Relaxed point defects in Sb2TeSe2 (R-3m)

Each is one defect in a periodic cell, named by the atoms that it adds and removes. Nearby atoms may have rearranged, and its site needn't be the most stable one. Unless it was free, the lattice is the bulk crystal's, which may come from another functional.

One interstitial Sb atom (Sb21Se20Te10, charge +1), relaxed in HSE06:
51
Lattice="10.2912 -3.565 0 -4.1165 2.3767 -9.8618 0 14.2599 0" pbc="T T T"
Te 2.073 6.117 -9.751
Te -2.078 12.942 -9.807
Te 6.144 5.91 -9.738
Te 0.012 9.554 -9.747
Te 4.133 9.632 -9.707
Te 2.026 13.172 -9.701
Sb -1.902 15.487 -8.103
Sb 6.089 1.224 -7.953
Sb 4.032 4.693 -7.955
Sb 0.104 11.985 -7.895
Sb 0.079 4.726 -7.806
Sb 2.103 8.362 -7.785
Sb 2.019 1.172 -7.662
Sb 3.98 11.981 -7.731
Sb 6.13 7.985 -7.642
Sb -2.06 8.199 -7.561
Se -1.951 3.535 -6.667
Se 6.159 3.442 -6.376
Se 4.02 0.189 -6.288
Se 1.954 3.657 -6.304
Se 4.089 6.977 -6.318
Se -2.18 10.519 -6.251
Se 2.101 10.848 -6.281
Se 6.213 10.991 -6.302
Se 0.016 14.381 -6.344
Se -0.014 7.168 -6.221
Se 6.742 0.117 -4.212
Sb 6.1 11.949 -3.944
Se 8.506 9.281 -3.605
Se 0.024 9.424 -3.55
Se -0.002 2.285 -3.543
Se 4.058 2.642 -3.523
Se 2.051 5.926 -3.542
Se 3.951 9.351 -3.467
Se 2.078 12.925 -3.521
Se 8.181 2.714 -3.389
Se 6.19 6.063 -3.357
Sb 8.439 -2.695 -2.321
Sb 6.129 1.604 -2.176
Sb 4.053 4.887 -2.12
Sb 2.006 8.224 -2.102
Sb 0.102 11.776 -2.102
Sb 3.852 11.641 -2.021
Sb -0.082 4.499 -1.891
Sb 8.277 4.861 -1.865
Sb 2.072 1.123 -1.831
Sb 6.154 8.175 -1.708
Te 4.191 -0.003 -0.091
Te 8.144 -0.049 -0.071
Te 2.014 3.568 -0.08
Te 0.056 14.192 -0.072

One interstitial Se atom (Sb20Se21Te10), loosely relaxed in r2SCAN+rVV10:
51
Lattice="10.2912 -3.565 0 -4.1165 2.3767 -9.8618 0 14.2599 0" pbc="T T T"
Te 0.061 2.413 -9.832
Te -1.989 5.925 -9.826
Te 2.145 5.973 -9.814
Te -4.081 9.545 -9.807
Te 4.134 2.405 -9.724
Sb 1.934 8.483 -7.979
Sb -2.073 8.352 -7.913
Sb 6.204 1.136 -7.797
Sb 0.071 4.764 -7.793
Sb 6.354 8.414 -7.804
Sb 4.146 11.93 -7.787
Sb 0.061 11.996 -7.807
Sb -2.012 15.52 -7.797
Sb 2.082 1.214 -7.745
Sb 4.272 4.696 -7.69
Se -0.066 7.259 -6.388
Se 4.143 0.02 -6.255
Se 2.102 3.487 -6.28
Se 6.271 3.455 -6.324
Se -1.998 3.586 -6.278
Se -1.949 10.809 -6.336
Se 2.023 10.826 -6.333
Se 6.197 10.783 -6.301
Se -0.018 14.328 -6.263
Se 5.122 6.863 -5.931
Se 2.751 7.11 -5.938
Se 0.006 9.548 -3.587
Se 4.17 9.552 -3.563
Se 8.266 9.566 -3.575
Se 2.118 13.079 -3.599
Se 6.262 -1.143 -3.546
Se 0.057 2.39 -3.514
Se 4.205 2.391 -3.516
Se 8.322 2.374 -3.527
Se 6.405 5.879 -3.441
Se 2.049 5.803 -3.323
Sb 2.1 1.17 -2.069
Sb 6.236 1.246 -2.084
Sb 2.107 8.374 -2.105
Sb 6.286 8.37 -2.053
Sb 0.059 11.89 -2.109
Sb 4.202 11.913 -2.089
Sb 8.289 -2.358 -2.047
Sb 0.004 4.747 -1.959
Sb 8.343 4.777 -1.983
Sb 4.213 4.721 -1.908
Te 4.038 7.245 -0.084
Te 2.109 10.768 -0.077
Te 0.045 0.004 -0.033
Te 8.286 7.186 -0.007
Te 6.23 10.73 -0.042

One interstitial Se atom (Sb20Se21Te10), relaxed in HSE06:
51
Lattice="10.2912 -3.565 0 -4.1165 2.3767 -9.8618 0 14.2599 0" pbc="T T T"
Te 0.056 2.423 -9.768
Te -1.979 5.923 -9.798
Te 2.127 5.988 -9.774
Te -4.097 9.542 -9.821
Te 4.147 2.371 -9.698
Sb -2.031 8.301 -8.001
Sb 0.093 4.716 -7.871
Sb 1.893 8.409 -7.936
Sb 6.205 1.101 -7.805
Sb 2.092 1.247 -7.764
Sb 4.348 4.592 -7.794
Sb 6.372 8.394 -7.772
Sb 4.138 11.936 -7.773
Sb 0.064 12.03 -7.794
Sb -2.011 15.532 -7.809
Se 6.288 3.444 -6.377
Se -0.066 7.316 -6.436
Se -1.96 10.885 -6.372
Se 1.971 10.895 -6.355
Se 4.185 -0.009 -6.298
Se -1.995 3.528 -6.333
Se 2.116 3.467 -6.337
Se 6.136 10.79 -6.341
Se -0.038 14.338 -6.312
Se 5.148 6.859 -5.979
Se 2.828 7.168 -5.881
Se 6.259 -1.125 -3.504
Se 8.32 2.34 -3.498
Se 0.07 2.353 -3.493
Se 4.244 2.373 -3.466
Se -0.038 9.582 -3.53
Se 4.093 9.633 -3.514
Se 8.221 9.618 -3.536
Se 2.079 13.13 -3.539
Se 6.38 5.898 -3.379
Se 2.031 5.782 -3.293
Sb 8.307 -2.392 -2.083
Sb 2.058 1.117 -2.073
Sb 6.246 1.232 -2.112
Sb 2.127 8.382 -2.062
Sb 4.22 11.86 -2.059
Sb 0.003 4.778 -1.978
Sb 8.337 4.841 -1.974
Sb 6.345 8.386 -1.981
Sb 0.089 11.859 -2.04
Sb 4.231 4.705 -1.864
Te 4.04 7.249 -0.088
Te 8.261 7.21 -0.063
Te 6.222 10.748 -0.075
Te 2.085 10.76 -0.139
Te 0.036 0.003 -0.035

One interstitial Se atom (Sb20Se21Te10, charge -2), relaxed in HSE06:
51
Lattice="10.2912 -3.565 0 -4.1165 2.3767 -9.8618 0 14.2599 0" pbc="T T T"
Te 4.103 2.47 -9.776
Sb 2.093 1.333 -7.99
Sb -0.009 4.692 -7.979
Sb 1.775 8.27 -7.954
Sb 4.125 11.821 -7.986
Sb 6.012 1.25 -7.913
Se 6.066 7.108 -7.931
Sb -2.097 15.433 -7.859
Sb 0.085 11.973 -7.768
Sb 4.132 5.189 -7.582
Sb -2.267 8.698 -7.529
Se 4.127 0.054 -6.506
Se -2 3.483 -6.514
Se -0.119 7.153 -6.458
Se 1.922 3.582 -6.444
Se 2.078 10.86 -6.42
Se 6.135 10.949 -6.449
Se -0.079 14.222 -6.379
Se 6.049 3.749 -6.262
Se 3.423 7.162 -5.941
Se -1.604 10.609 -5.836
Sb 6.054 8.051 -5.525
Se 0.02 1.989 -3.786
Se 8.266 2.364 -3.816
Se 1.952 5.569 -3.7
Se 0.182 9.389 -3.658
Se 6.282 -1.063 -3.577
Se 4.14 2.333 -3.582
Se 6.019 6.061 -3.631
Se 4.086 9.681 -3.599
Se 2.011 13.012 -3.555
Se 8.137 9.596 -3.411
Sb -0.038 4.555 -2.358
Sb 8.411 4.579 -2.334
Sb 2.1 8.273 -2.254
Sb 1.993 1.166 -2.174
Sb 6.118 1.174 -2.197
Sb 8.212 -2.304 -2.1
Sb 3.973 4.724 -1.966
Sb 3.93 11.791 -2.047
Sb -0.005 11.896 -2.024
Sb 6.237 8.27 -1.811
Te 0.005 6.846 -0.651
Te 1.946 3.567 -0.189
Te 1.981 10.57 -0.239
Te 0.032 0.014 -0.096
Te 4.154 0.036 -0.103
Te 6.185 3.661 -0.077
Te 8.247 7.053 -0.076
Te 3.995 7.112 -0.038
Te 6.106 10.74 -0.031

One Sb vacancy (Sb19Se20Te10, charge -1), loosely relaxed in r2SCAN+rVV10:
49
Lattice="10.2912 -3.565 0 -4.1165 2.3767 -9.8618 0 14.2599 0" pbc="T T T"
Te 0.066 2.35 -9.815
Te 4.009 2.307 -9.816
Te -2.116 5.94 -9.791
Te 6.15 13.055 -9.74
Sb 6.082 1.343 -7.872
Sb 2.036 8.228 -7.866
Sb -2.121 15.617 -7.93
Sb 3.969 4.706 -7.78
Sb 6.176 8.249 -7.782
Sb 0.372 12.09 -7.791
Sb -2.094 8.396 -7.713
Sb 4.122 11.799 -7.75
Sb 0.04 4.71 -7.638
Se 1.373 14.405 -6.655
Se 3.707 -0.078 -6.267
Se -2.065 3.572 -6.318
Se 6.085 3.563 -6.285
Se 2.032 3.719 -6.253
Se -0.059 7.185 -6.255
Se 4.075 7.167 -6.325
Se 2.038 10.641 -6.31
Se -2.124 10.714 -6.299
Se 6.103 10.74 -6.32
Se 6.179 -1.175 -3.72
Se 8.254 9.571 -3.679
Se 8.209 2.281 -3.565
Se 6.113 5.794 -3.567
Se 4.076 2.273 -3.547
Se -0.024 2.37 -3.546
Se 2.075 5.969 -3.517
Se -0.046 9.499 -3.545
Se 4.12 9.542 -3.547
Se 2.062 12.979 -3.474
Sb 8.257 -2.348 -2.379
Sb 6.173 1.193 -2.229
Sb 4.068 4.88 -2.071
Sb 8.102 4.745 -2.033
Sb 1.991 8.257 -2.043
Sb 6.176 8.458 -2.014
Sb 0.059 11.793 -2.045
Sb 4.082 11.813 -2.041
Sb 2.223 1.091 -1.862
Sb -0.136 4.641 -1.856
Te 2.04 10.699 -0.06
Te 6.255 10.682 -0.085
Te 6.112 3.514 -0.01
Te 10.269 3.568 -0.005
Te 8.192 7.078 -0.021
Te 4.091 7.18 -0.002

One Sb vacancy (Sb19Se20Te10, charge +1), relaxed in r2SCAN+rVV10:
49
Lattice="10.2912 -3.565 0 -4.1165 2.3767 -9.8618 0 14.2599 0" pbc="T T T"
Te 6.169 13.051 -9.838
Sb 6.043 8.328 -7.983
Sb -2.142 15.543 -7.995
Te 2.068 0.502 -7.865
Sb 6.196 1.255 -7.898
Sb 2.031 8.205 -7.86
Sb 3.995 4.627 -7.8
Sb -1.986 8.318 -7.844
Sb 4.033 11.869 -7.76
Sb 0.11 4.655 -7.706
Sb 0.071 11.823 -7.615
Se -2.053 3.556 -6.377
Se 6.157 3.566 -6.369
Se 4.086 7.135 -6.42
Se -1.977 10.654 -6.383
Se 5.994 10.725 -6.431
Se 4.052 -0.076 -6.303
Se -0.035 7.167 -6.325
Se 2.034 10.615 -6.251
Se 2.027 3.739 -6.22
Se 0.155 14.103 -6.184
Se 8.248 9.491 -3.873
Se 6.193 -1.203 -3.741
Se 4.103 9.434 -3.737
Se -0.108 2.194 -3.57
Se 4.126 2.307 -3.552
Se 8.206 2.354 -3.594
Se 6.168 6.147 -3.596
Se 2.007 5.891 -3.53
Se 0.017 9.436 -3.549
Se 2.368 12.815 -3.481
Sb 8.146 -2.466 -2.388
Sb 6.186 8.448 -2.415
Sb 6.188 1.231 -2.176
Sb 2.025 8.191 -2.066
Sb 4.27 11.706 -2.115
Sb -0.103 4.604 -1.989
Sb 8.264 4.702 -2.018
Sb 4.083 4.846 -2.038
Sb 0.133 11.707 -2.004
Sb 2.206 1.078 -1.923
Te 2.053 3.525 -0.094
Te 6.154 3.524 -0.06
Te -0.024 7.077 -0.098
Te 4.148 7.12 -0.072
Te 8.218 7.096 -0.059
Te 2.093 10.649 -0.089
Te 4.181 -0.068 -0.009
Te 8.165 -0.113 -0.004

One Sb vacancy (Sb19Se20Te10, atomic moments summing to 0.5 μB), loosely relaxed in r2SCAN+rVV10:
49
Lattice="10.2912 -3.565 0 -4.1165 2.3767 -9.8618 0 14.2599 0" pbc="T T T"
Te 4.041 2.256 -9.843
Te -4.107 16.63 -9.841
Te 2.009 0.502 -8.005
Sb 6.07 8.304 -7.993
Sb -2.131 15.514 -7.981
Sb 2.051 8.227 -7.868
Sb -2.006 8.285 -7.892
Sb 6.155 1.199 -7.839
Sb 4.002 4.615 -7.794
Sb 4.066 11.915 -7.755
Sb 0.102 4.653 -7.701
Sb 0.072 11.832 -7.625
Se -2.044 3.533 -6.361
Se 6.141 3.575 -6.358
Se 4.095 7.137 -6.417
Se -1.983 10.64 -6.405
Se 6.009 10.727 -6.431
Se 4.115 -0.043 -6.294
Se -0.038 7.163 -6.343
Se 2.047 10.636 -6.254
Se 2.025 3.723 -6.222
Se 0.141 14.138 -6.236
Se 8.249 9.497 -3.838
Se 6.154 -1.212 -3.737
Se 4.112 9.454 -3.704
Se -0.138 2.233 -3.576
Se 4.148 2.293 -3.564
Se 8.19 2.376 -3.597
Se 6.178 6.146 -3.559
Se 0.016 9.455 -3.553
Se 1.987 5.888 -3.523
Se 2.366 12.854 -3.456
Sb 8.12 -2.468 -2.389
Sb 6.172 8.482 -2.343
Sb 6.206 1.219 -2.179
Sb 1.994 8.186 -2.053
Sb 2.233 1.021 -1.998
Sb -0.1 4.572 -2.003
Sb 8.219 4.748 -2.041
Sb 4.063 4.805 -2.005
Sb 4.355 11.663 -2.047
Sb 0.152 11.751 -2.019
Te 2.044 3.5 -0.109
Te 6.152 3.527 -0.066
Te 10.253 3.519 -0.089
Te 4.148 7.123 -0.077
Te 2.107 10.653 -0.09
Te 4.192 -0.108 -0.005
Te 8.221 7.12 -0.049

One Sb vacancy (Sb19Se20Te10, charge +1), relaxed in HSE06:
49
Lattice="10.2912 -3.565 0 -4.1165 2.3767 -9.8618 0 14.2599 0" pbc="T T T"
Te 0.061 2.329 -9.847
Te 4.035 2.282 -9.83
Te 6.168 13.052 -9.841
Sb -2.17 15.644 -8.059
Sb 6.23 1.345 -7.972
Sb 5.97 8.395 -8.011
Sb 3.987 4.636 -7.864
Sb 2.059 8.194 -7.868
Sb 0.103 4.686 -7.76
Sb -1.92 8.352 -7.848
Sb 4.018 11.886 -7.812
Te 2.035 0.417 -7.745
Sb 0.098 11.787 -7.521
Se -2.025 3.604 -6.462
Se 6.136 3.575 -6.455
Se 4.063 7.19 -6.461
Se 5.942 10.72 -6.518
Se -0.014 7.168 -6.369
Se -1.914 10.587 -6.368
Se 4.062 -0.16 -6.319
Se 2.036 3.804 -6.291
Se 2.076 10.591 -6.27
Se 0.162 14.018 -6.111
Se 8.129 9.556 -3.938
Se 6.153 -1.221 -3.744
Se 4.128 9.501 -3.695
Se -0.199 2.21 -3.514
Se 4.135 2.206 -3.52
Se 8.186 2.311 -3.54
Se 2.04 5.896 -3.493
Se 6.132 6.232 -3.505
Se 0.051 9.399 -3.489
Se 2.391 12.806 -3.397
Sb 8.076 -2.504 -2.448
Sb 6.201 8.547 -2.421
Sb 6.169 1.239 -2.198
Sb 4.312 11.671 -2.135
Sb 4.098 4.99 -2.026
Sb 1.976 8.13 -2.036
Sb 0.242 11.637 -1.961
Sb 2.309 1.049 -1.877
Sb -0.173 4.488 -1.933
Sb 8.291 4.642 -1.948
Te 2.052 3.521 -0.1
Te 6.159 3.526 -0.079
Te -0.024 7.066 -0.115
Te 4.14 7.132 -0.074
Te 8.229 7.067 -0.07
Te 2.104 10.645 -0.094

One Sb vacancy (Sb19Se20Te10, charge -3), relaxed in HSE06:
49
Lattice="10.2912 -3.565 0 -4.1165 2.3767 -9.8618 0 14.2599 0" pbc="T T T"
Te -2.044 13.086 -9.857
Te 0.068 2.376 -9.811
Te 2.068 13.114 -9.838
Sb -2.161 8.323 -7.857
Sb 1.979 8.33 -7.857
Sb 6.171 8.302 -7.884
Sb -1.944 15.319 -7.87
Sb 6.186 1.1 -7.754
Sb 0.012 4.731 -7.77
Sb 3.962 4.765 -7.779
Sb 4.216 11.947 -7.807
Sb 0.036 11.968 -7.759
Se 4.265 -0.083 -6.403
Se 6.112 3.554 -6.37
Se 2.011 3.751 -6.361
Se -0.05 7.211 -6.384
Se 4.077 7.154 -6.419
Se 6.195 10.626 -6.405
Se -2.157 10.67 -6.388
Se 2.038 10.754 -6.354
Se -0.049 14.18 -6.401
Se -2.011 3.596 -6.328
Se 6.233 -1.206 -3.556
Se 4.145 2.277 -3.492
Se 8.168 2.305 -3.52
Se -0.072 2.35 -3.47
Se 6.171 5.868 -3.543
Se 2.159 6.061 -3.532
Se -0.035 9.484 -3.529
Se 8.266 9.517 -3.478
Se 4.217 9.637 -3.493
Se 2.141 13.055 -3.499
Sb 8.317 -2.36 -2.06
Sb 6.219 1.194 -2.122
Sb 8.09 4.798 -2.096
Sb 4.174 11.896 -2.126
Sb 4.103 4.88 -2.036
Sb 1.939 8.216 -2.05
Sb 0.006 11.872 -2.007
Sb 2.293 1.111 -1.876
Sb -0.14 4.574 -1.88
Sb 6.181 8.567 -1.894
Te 2.058 3.576 -0.059
Te -0.015 7.118 -0.065
Te 8.227 7.117 -0.067
Te 8.201 -0.033 -0.024
Te 6.151 3.585 -0.015
Te 4.094 7.128 -0.044
Te 0.02 14.241 -0.015

One Sb vacancy (Sb19Se20Te10, charge -2, atomic moments summing to 0.7 μB), relaxed in HSE06:
49
Lattice="10.2912 -3.565 0 -4.1165 2.3767 -9.8618 0 14.2599 0" pbc="T T T"
Te -2.044 13.091 -9.859
Te 0.072 2.391 -9.799
Te 2.084 13.1 -9.84
Sb 1.946 8.318 -7.904
Sb 6.17 8.282 -7.862
Sb -1.933 15.301 -7.902
Sb -0.043 4.746 -7.753
Sb 3.927 4.774 -7.781
Sb -2.174 8.33 -7.835
Sb 4.23 11.935 -7.824
Sb 0.073 11.962 -7.75
Sb 6.186 1.146 -7.712
Se 4.269 -0.087 -6.405
Se 4.092 7.125 -6.422
Se -0.075 7.222 -6.372
Se 6.203 10.596 -6.399
Se -2.164 10.653 -6.35
Se 2.041 10.761 -6.359
Se -0.028 14.182 -6.407
Se 6.124 3.542 -6.318
Se -2.027 3.63 -6.279
Se 1.961 3.796 -6.335
Se 6.224 -1.201 -3.603
Se 8.169 2.289 -3.563
Se 6.164 5.831 -3.574
Se -0.062 2.337 -3.483
Se 4.148 2.287 -3.521
Se 2.155 6.063 -3.538
Se -0.036 9.432 -3.532
Se 8.251 9.505 -3.485
Se 4.204 9.663 -3.508
Se 2.144 13.067 -3.491
Sb 6.214 1.173 -2.178
Sb 8.319 -2.373 -2.076
Sb 8.091 4.758 -2.107
Sb 1.902 8.223 -2.063
Sb 4.167 11.913 -2.143
Sb 4.108 4.888 -2.038
Sb 0.007 11.879 -1.962
Sb 2.289 1.127 -1.872
Sb -0.148 4.557 -1.873
Sb 6.185 8.557 -1.904
Te 2.045 3.59 -0.055
Te -0.025 7.106 -0.07
Te 8.225 7.097 -0.076
Te 8.196 -0.049 -0.041
Te 6.135 3.562 -0.006
Te 4.095 7.121 -0.027
Te 0.027 14.252 -0.036

One Sb vacancy (Sb19Se20Te10, charge -1), relaxed in HSE06:
49
Lattice="10.2912 -3.565 0 -4.1165 2.3767 -9.8618 0 14.2599 0" pbc="T T T"
Te 4.023 2.329 -9.798
Te 0.067 2.363 -9.797
Te -2.115 5.939 -9.782
Te 6.15 13.059 -9.737
Sb 6.137 1.41 -7.962
Sb 2.031 8.195 -7.968
Sb -2.123 15.707 -7.981
Sb 3.952 4.722 -7.83
Sb 6.131 8.226 -7.763
Sb 0.496 12.103 -7.785
Sb -2.134 8.416 -7.701
Sb 4.164 11.784 -7.704
Sb 0.035 4.76 -7.644
Se 1.421 14.323 -6.642
Se -2.014 3.589 -6.37
Se 4.05 7.188 -6.398
Se 2.069 10.614 -6.363
Se 3.749 -0.182 -6.271
Se 6.095 3.579 -6.35
Se 2.048 3.775 -6.291
Se -0.05 7.197 -6.314
Se -2.239 10.674 -6.304
Se 6.11 10.746 -6.321
Se 6.191 -1.164 -3.754
Se 8.124 9.626 -3.631
Se 4.086 2.173 -3.512
Se 8.202 2.246 -3.521
Se -0.079 2.398 -3.484
Se 6.095 5.788 -3.505
Se 2.106 5.988 -3.493
Se -0.033 9.489 -3.491
Se 4.104 9.564 -3.492
Se 2.092 12.963 -3.403
Sb 8.194 -2.325 -2.41
Sb 6.173 1.131 -2.307
Sb 4.07 4.977 -2.043
Sb 1.961 8.231 -2.029
Sb 6.185 8.523 -2.009
Sb 0.127 11.724 -1.988
Sb 4.048 11.768 -2.008
Sb -0.199 4.609 -1.852
Sb 8.07 4.776 -1.939
Sb 2.292 1.064 -1.817
Te 8.183 7.087 -0.05
Te 2.039 10.693 -0.089
Te 6.276 10.676 -0.052
Te 6.118 3.492 -0.016
Te 10.271 3.587 0
Te 4.075 7.173 -0.029

One Sb vacancy (Sb19Se20Te10, atomic moments summing to 0.6 μB), relaxed in HSE06:
49
Lattice="10.2912 -3.565 0 -4.1165 2.3767 -9.8618 0 14.2599 0" pbc="T T T"
Te 4.02 2.237 -9.77
Te -4.086 2.394 -9.823
Te 1.855 0.43 -7.994
Sb 5.972 8.405 -8.001
Sb -2.153 15.605 -8.036
Sb 2.08 8.207 -7.869
Sb -1.949 8.338 -7.92
Sb 6.068 1.234 -7.781
Sb 3.995 4.585 -7.826
Sb 4.059 12.039 -7.832
Sb 0.086 4.664 -7.745
Sb 0.095 11.792 -7.532
Se 4.074 7.189 -6.452
Se 5.954 10.77 -6.535
Se -1.98 3.542 -6.414
Se 6.038 3.572 -6.387
Se -0.007 7.156 -6.414
Se -1.926 10.542 -6.407
Se 4.301 -0.063 -6.26
Se 2.019 3.759 -6.28
Se 2.1 10.635 -6.305
Se 0.161 14.042 -6.178
Se 8.179 9.582 -3.93
Se 6.197 -1.242 -3.722
Se 4.155 9.488 -3.685
Se 4.179 2.172 -3.57
Se 8.146 2.395 -3.551
Se -0.203 2.26 -3.517
Se 1.956 5.868 -3.46
Se 6.181 6.229 -3.477
Se 0.053 9.445 -3.486
Se 2.449 12.789 -3.421
Sb 8.122 -2.504 -2.413
Sb 6.248 8.543 -2.426
Sb 6.203 1.233 -2.218
Sb 4.359 11.655 -2.099
Sb 2.347 1.011 -1.995
Sb 8.188 4.732 -1.972
Sb 1.92 8.113 -2.017
Sb -0.149 4.495 -1.896
Sb 3.972 4.865 -1.911
Sb 0.242 11.653 -1.949
Te 2.057 3.485 -0.18
Te 6.148 3.541 -0.099
Te 10.245 3.533 -0.095
Te 4.131 7.116 -0.074
Te 2.12 10.632 -0.101
Te 4.163 -0.083 -0.025
Te 8.241 7.125 -0.042

One interstitial Te atom (Sb20Se20Te11), loosely relaxed in r2SCAN+rVV10:
51
Lattice="10.2912 -3.565 0 -4.1165 2.3767 -9.8618 0 14.2599 0" pbc="T T T"
Te 0.079 2.425 -9.83
Te 4.173 2.369 -9.774
Te -1.968 5.909 -9.831
Te 2.176 5.976 -9.765
Te -4.085 9.554 -9.842
Sb 1.891 8.512 -7.972
Sb -2.13 8.367 -7.941
Sb 6.218 1.105 -7.803
Sb 2.113 1.228 -7.763
Sb 0.07 4.796 -7.83
Sb 6.348 8.433 -7.826
Sb 4.147 11.926 -7.812
Sb 0.047 12.009 -7.801
Sb -1.997 15.513 -7.806
Sb 4.273 4.653 -7.649
Se -0.222 7.287 -6.434
Se 4.168 0.007 -6.27
Se 6.299 3.438 -6.324
Se 2.16 3.489 -6.278
Se -1.998 3.563 -6.295
Se -1.962 10.835 -6.34
Se 2.022 10.843 -6.334
Se 6.212 10.784 -6.322
Se 0.006 14.351 -6.265
Se 2.426 7.116 -5.888
Te 4.956 6.895 -5.722
Se -0.001 9.533 -3.601
Se 4.205 9.555 -3.566
Se 8.288 9.564 -3.575
Se 2.11 13.06 -3.625
Se 6.259 -1.118 -3.524
Se 0.084 2.402 -3.531
Se 4.236 2.394 -3.499
Se 8.356 2.353 -3.532
Se 6.485 5.862 -3.432
Se 2.153 5.78 -3.29
Sb 2.101 1.171 -2.095
Sb 6.244 1.242 -2.053
Sb 2.123 8.364 -2.097
Sb 0.042 11.887 -2.133
Sb 4.18 11.915 -2.105
Sb 8.277 -2.334 -2.021
Sb 0.016 4.743 -1.989
Sb 8.41 4.756 -1.989
Sb 6.32 8.375 -2.05
Sb 4.247 4.702 -1.858
Te 0.06 -0.008 -0.052
Te 4.041 7.258 -0.093
Te 6.238 10.732 -0.062
Te 2.116 10.765 -0.087
Te 8.282 7.172 -0.005

One interstitial Te atom (Sb20Se20Te11, charge -1, atomic moments summing to 0.6 μB), loosely relaxed in r2SCAN+rVV10:
51
Lattice="10.2912 -3.565 0 -4.1165 2.3767 -9.8618 0 14.2599 0" pbc="T T T"
Te -0.134 9.495 -9.828
Te 5.937 7.25 -8.132
Sb -0.129 4.803 -8.007
Sb 6.148 1.22 -7.889
Sb 2.097 1.271 -7.897
Sb 4.114 11.867 -7.904
Sb -2.049 15.391 -7.948
Sb 1.832 8.288 -7.807
Sb 0.066 11.912 -7.791
Sb 3.983 4.911 -7.595
Sb -2.304 8.674 -7.572
Se -2.07 3.57 -6.476
Se 4.077 -0.001 -6.413
Se -0.149 7.143 -6.382
Se -0.048 14.262 -6.368
Se 1.94 3.521 -6.349
Se 6.028 3.621 -6.26
Se 2.049 10.766 -6.346
Se 6.197 11.043 -6.309
Se 3.539 7.119 -5.941
Se -1.596 10.645 -5.86
Sb 6.26 8.351 -5.53
Se 1.974 5.662 -3.898
Se -0.046 2.042 -3.848
Se 8.22 2.264 -3.838
Se 6.217 -1.106 -3.565
Se 4.111 2.376 -3.612
Se 5.996 6.001 -3.614
Se 0.17 9.429 -3.621
Se 4.118 9.672 -3.624
Se 2.058 13.06 -3.595
Se 8.138 9.559 -3.434
Sb -0.052 4.516 -2.582
Sb 8.329 4.641 -2.26
Sb 2.106 8.207 -2.267
Sb 8.176 -2.289 -2.055
Sb 2.035 1.184 -2.129
Sb 6.156 1.186 -2.122
Sb 4.068 4.744 -2.119
Sb 4.011 11.861 -2.09
Sb 0.044 11.853 -2.016
Sb 6.184 8.294 -1.827
Te 0.034 6.762 -0.713
Te 2.013 10.579 -0.156
Te 4.111 0.04 -0.097
Te 1.961 3.598 -0.082
Te 6.175 3.644 -0.109
Te 8.217 7.051 -0.122
Te -0.002 14.254 -0.062
Te 8.233 0.092 -0.005
Te 6.142 10.731 -0.016

One interstitial Te atom (Sb20Se20Te11), relaxed in HSE06:
51
Lattice="10.2912 -3.565 0 -4.1165 2.3767 -9.8618 0 14.2599 0" pbc="T T T"
Te 4.196 2.346 -9.755
Te 0.084 2.435 -9.778
Te -1.96 5.905 -9.797
Te 2.169 5.99 -9.717
Sb 0.066 4.788 -7.962
Sb -2.114 8.347 -8.021
Sb 1.831 8.454 -7.922
Sb 6.199 1.056 -7.805
Sb 2.134 1.279 -7.812
Sb 6.366 8.409 -7.846
Sb 4.128 11.931 -7.817
Sb 0.053 12.059 -7.786
Sb -2.014 15.532 -7.794
Sb 4.321 4.573 -7.678
Se -0.184 7.352 -6.491
Se 6.326 3.415 -6.365
Se 6.18 10.759 -6.381
Se -1.972 10.888 -6.396
Se 1.974 10.905 -6.361
Se 4.206 -0.036 -6.316
Se -2.015 3.507 -6.346
Se 2.249 3.465 -6.321
Se -0.002 14.367 -6.317
Te 5.013 6.856 -5.782
Se 2.514 7.197 -5.815
Se 2.076 13.103 -3.569
Se 6.274 -1.106 -3.471
Se 8.356 2.328 -3.507
Se 0.104 2.365 -3.5
Se 4.262 2.365 -3.45
Se -0.051 9.571 -3.545
Se 4.163 9.623 -3.507
Se 8.261 9.587 -3.519
Se 6.45 5.888 -3.377
Se 2.142 5.739 -3.253
Sb 2.062 1.128 -2.112
Sb 6.236 1.222 -2.055
Sb 0.031 11.871 -2.072
Sb 4.185 11.869 -2.109
Sb 8.273 -2.367 -1.992
Sb -0.004 4.776 -2.039
Sb 8.408 4.836 -1.981
Sb 2.116 8.364 -2.01
Sb 6.357 8.382 -2.009
Sb 4.238 4.692 -1.822
Te 8.267 7.186 -0.053
Te 4.043 7.264 -0.097
Te 6.233 10.743 -0.083
Te 2.101 10.759 -0.142
Te 0.057 -0.016 -0.048
Te 0.026 7.183 -0.015

One interstitial Te atom (Sb20Se20Te11, charge -1, atomic moments summing to 0.6 μB), relaxed in HSE06:
51
Lattice="10.2912 -3.565 0 -4.1165 2.3767 -9.8618 0 14.2599 0" pbc="T T T"
Te 4.183 2.461 -9.774
Te -2.141 6.002 -9.824
Te 2.029 13.078 -9.848
Sb -0.148 4.766 -8.128
Te 5.807 7.351 -8.06
Sb 6.169 1.209 -8.037
Sb 2.197 1.266 -7.882
Sb 1.741 8.172 -7.876
Sb 3.993 11.899 -7.901
Sb -2.046 15.397 -7.872
Sb 0.105 12.013 -7.816
Sb 3.981 4.831 -7.544
Sb -2.388 8.789 -7.488
Se -2.003 3.449 -6.562
Se 4.086 -0.081 -6.479
Se -0.232 7.187 -6.466
Se 1.998 10.913 -6.365
Se -0.029 14.26 -6.377
Se 2.069 3.433 -6.315
Se 6.244 11.066 -6.258
Se 6.101 3.737 -6.217
Se 3.445 7.049 -6.03
Se -1.685 10.726 -5.78
Sb 6.291 8.453 -5.535
Se 8.367 2.199 -3.865
Se -0.004 2.043 -3.812
Se 2.049 5.601 -3.818
Se 0.123 9.375 -3.662
Se 3.985 9.711 -3.679
Se 4.2 2.262 -3.578
Se 5.923 6.02 -3.562
Se 6.258 -1.078 -3.547
Se 2.041 13.127 -3.524
Se 8.147 9.636 -3.373
Sb 0.008 4.545 -2.532
Sb 8.443 4.537 -2.35
Sb 2.082 8.244 -2.276
Sb 6.123 1.141 -2.164
Sb 8.254 -2.264 -2.118
Sb 2.07 1.144 -2.093
Sb 4.131 4.816 -2.076
Sb 3.889 11.809 -2.124
Sb -0.072 11.854 -1.954
Sb 6.139 8.244 -1.828
Te 0.043 6.825 -0.675
Te 1.963 10.524 -0.251
Te 8.175 7.015 -0.243
Te 4.156 0.032 -0.109
Te 3.989 7.101 -0.081
Te 0.016 14.24 -0.069
Te 6.186 3.657 -0.009
